Relaxed crystal structures

CdPo (P63mc), relaxed in r2SCAN:
{"group": "P6_3mc", "cell": {"a": 4.768, "c": 7.828}, "sites": [["Cd", "2b", "1/3", "2/3", 0], ["Po", "2b", "1/3", "2/3", 0.3743]]}

CdPo (P63mc), relaxed in PBEsol:
{"group": "P6_3mc", "cell": {"a": 4.722, "c": 7.75}, "sites": [["Cd", "2b", "1/3", "2/3", 0], ["Po", "2b", "1/3", "2/3", 0.3744]]}

CdPo (P42/mnm), relaxed in r2SCAN:
{"group": "P4_2/mnm", "cell": {"a": 8.222, "c": 4.799}, "sites": [["Cd", "4g", 0.3254, 0.6746, 0], ["Po", "4f", 0.3152, 0.3152, 0]]}

CdPo (Pnnm), relaxed in r2SCAN:
{"group": "Pnnm", "cell": {"a": 8.289, "b": 7.638, "c": 4.757}, "sites": [["Cd", "4g", 0.2773, 0.6091, 0], ["Po", "4g", 0.3809, 0.2459, 0]]}

CdPo (Pnnm), relaxed in PBEsol:
{"group": "Pnnm", "cell": {"a": 8.128, "b": 7.464, "c": 4.715}, "sites": [["Cd", "4g", 0.2701, 0.5985, 0], ["Po", "4g", 0.3915, 0.2362, 0]]}
